Relaxed structures from a DFT study of gaseous Si(NH3); name: amminesilicon

They can include metastable forms and fragments. An ion may have rearranged or come apart. Learned potentials proposed many of the starting structures.

The neutral form of Si(NH3) (3 H, 1 N and 1 Si atoms, triplet), relaxed in ωB97X-D3(BJ):
5
pbc="F F F"
Si 0.575 -0.38 1.76
N -0.063 0.041 -0.192
H -1.061 0.226 -0.208
H 0.128 -0.745 -0.805
H 0.42 0.857 -0.556

The cation of Si(NH3) (3 H, 1 N and 1 Si atoms, charge +1, doublet), relaxed in ωB97X-D3(BJ):
5
pbc="F F F"
Si 0.637 0.047 -1.706
N -0.072 0.003 0.153
H 0.647 -0.361 0.787
H -0.331 0.926 0.509
H -0.881 -0.615 0.257

The anion of Si(NH3) (3 H, 1 N and 1 Si atoms, charge -1, quartet), relaxed in ωB97X-D3(BJ):
5
pbc="F F F"
Si 2.563 0.472 1.251
N -0.803 -0.373 -0.384
H 0.09 -0.545 0.082
H -0.555 0.19 -1.192
H -1.296 0.256 0.243
